Relaxed structures: P63/mmc Ru(10-11) on Cm ScAl3N4(010) [wurtzite (11-20)]

4 cells of Ru(10-11) on 1 of ScAl3N4(010), with [1-210] along [001]; the film is strained by +3.9% and +3.6% in the plane and −2.5% along its normal. The learned potential PET-MAD placed the film on the substrate, for up to three pairs of terminations. DFT then relaxed up to 6 Å on each side of the interface, with the rest of the substrate held and the rest of the film rigid, and the same atoms of each slab alone.

The slab of Cm ScAl3N4(010) [wurtzite (11-20)] alone (36 Al, 48 N and 12 Sc atoms), relaxed in r2SCAN+rVV10:
96
Lattice="5.592 0 0 0.0003 10.1111 0 0 0 32" pbc="T T F"
Sc 2.716 4.989 6.992
N 4.553 9.406 7.073
N 4.642 4.471 7.276
Al 3.014 0.13 7.443
N 2.858 1.934 7.359
N 2.779 6.927 7.353
Al 4.407 7.66 7.477
Al 4.484 2.709 7.57
N 1.727 4.414 8.687
Sc 0.026 10.06 8.668
Al 1.829 2.548 8.813
Al 5.574 5.096 8.766
N 0.002 7.06 8.821
Al 1.869 7.601 8.809
N 2.005 9.515 8.806
N 0.006 2.033 8.864
Sc 2.772 5.04 10.345
N 4.581 9.48 10.345
Al 2.841 0.035 10.413
N 2.82 2.008 10.418
N 4.776 4.523 10.41
N 2.784 7.117 10.433
Al 4.636 7.603 10.438
Al 4.686 2.615 10.454
N 0.002 2.079 11.999
Al 1.863 2.544 11.999
N 1.758 4.414 11.999
Al 0.037 5.108 11.999
N 0.039 7.068 11.999
Al 1.907 7.681 11.999
N 1.998 9.583 11.999
Sc 0.002 10.11 11.999
Al 2.833 0.052 13.6
N 2.835 2.012 13.6
Al 4.702 2.625 13.6
N 4.794 4.527 13.6
Sc 2.797 5.054 13.6
N 2.798 7.134 13.6
Al 4.659 7.6 13.6
N 4.554 9.47 13.6
N 0.002 2.079 15.2
Al 1.863 2.544 15.2
N 1.758 4.414 15.2
Al 0.037 5.108 15.2
N 0.039 7.068 15.2
Al 1.907 7.681 15.2
N 1.998 9.583 15.2
Sc 0.002 10.11 15.2
Al 2.833 0.052 16.801
N 2.835 2.012 16.801
Al 4.702 2.625 16.801
N 4.794 4.527 16.801
Sc 2.797 5.054 16.801
N 2.798 7.134 16.801
Al 4.659 7.6 16.801
N 4.554 9.47 16.801
N 0.002 2.079 18.402
Al 1.863 2.544 18.402
N 1.758 4.414 18.402
Al 0.037 5.108 18.402
N 0.039 7.068 18.402
Al 1.907 7.681 18.402
N 1.998 9.583 18.402
Sc 0.002 10.11 18.402
Al 2.835 0.051 20.006
N 2.825 2.018 19.994
Al 4.694 2.611 19.987
N 4.788 4.519 19.998
Sc 2.792 5.033 20.031
N 2.806 7.112 19.972
Al 4.656 7.611 19.989
N 4.573 9.487 20.038
Al 1.894 7.66 21.531
N 5.573 2.051 21.561
Al 1.829 2.541 21.563
Al 0.033 5.094 21.59
N 0.023 7.065 21.575
N 1.989 9.563 21.584
N 1.771 4.42 21.673
Sc 5.58 10.086 21.703
N 2.793 7.067 23.128
Al 2.773 0.036 23.234
N 2.791 1.993 23.171
Al 4.654 2.54 23.18
N 4.787 4.449 23.193
Al 4.615 7.592 23.188
Sc 2.814 4.991 23.349
N 4.507 9.453 23.331
Al 1.67 7.758 24.414
Al 1.602 2.589 24.514
N 5.569 1.852 24.624
Al 0.198 5.169 24.573
N 0.052 6.97 24.637
N 1.814 9.521 24.702
N 1.738 4.331 24.948
Sc 5.486 10.042 25.022

The strained slab of P63/mmc Ru(10-11) alone (48 Ru atoms), relaxed in r2SCAN+rVV10:
48
Lattice="5.592 0 0 0.0003 10.1111 0 0 0 24" pbc="T T F"
Ru 0.313 3.853 6.947
Ru 3.109 3.853 6.947
Ru 1.711 8.909 6.947
Ru 4.507 8.909 6.947
Ru 1.711 1.622 7.235
Ru 4.507 1.622 7.235
Ru 0.314 6.677 7.235
Ru 3.109 6.677 7.235
Ru 1.711 5.031 8.791
Ru 4.507 5.031 8.791
Ru 0.313 10.087 8.791
Ru 3.109 10.087 8.791
Ru 0.313 2.701 9.152
Ru 3.109 2.701 9.152
Ru 1.711 7.756 9.152
Ru 4.507 7.756 9.152
Ru 1.711 1.188 10.834
Ru 4.507 1.188 10.834
Ru 0.314 6.244 10.834
Ru 3.11 6.244 10.834
Ru 1.712 3.925 11.188
Ru 4.507 3.925 11.188
Ru 0.314 8.98 11.188
Ru 3.11 8.98 11.188
Ru 0.314 2.372 12.807
Ru 3.11 2.372 12.807
Ru 1.712 7.428 12.807
Ru 4.508 7.428 12.807
Ru 1.711 0.054 13.158
Ru 4.507 0.054 13.158
Ru 0.313 5.109 13.158
Ru 3.109 5.109 13.158
Ru 1.711 3.584 14.84
Ru 4.507 3.584 14.84
Ru 0.313 8.639 14.84
Ru 3.109 8.639 14.84
Ru 0.311 1.255 15.19
Ru 3.107 1.255 15.19
Ru 1.709 6.31 15.19
Ru 4.505 6.31 15.19
Ru 0.312 4.65 16.759
Ru 3.108 4.65 16.759
Ru 1.711 9.706 16.759
Ru 4.507 9.706 16.759
Ru 1.71 2.426 17.061
Ru 4.506 2.426 17.061
Ru 0.312 7.482 17.061
Ru 3.108 7.482 17.061
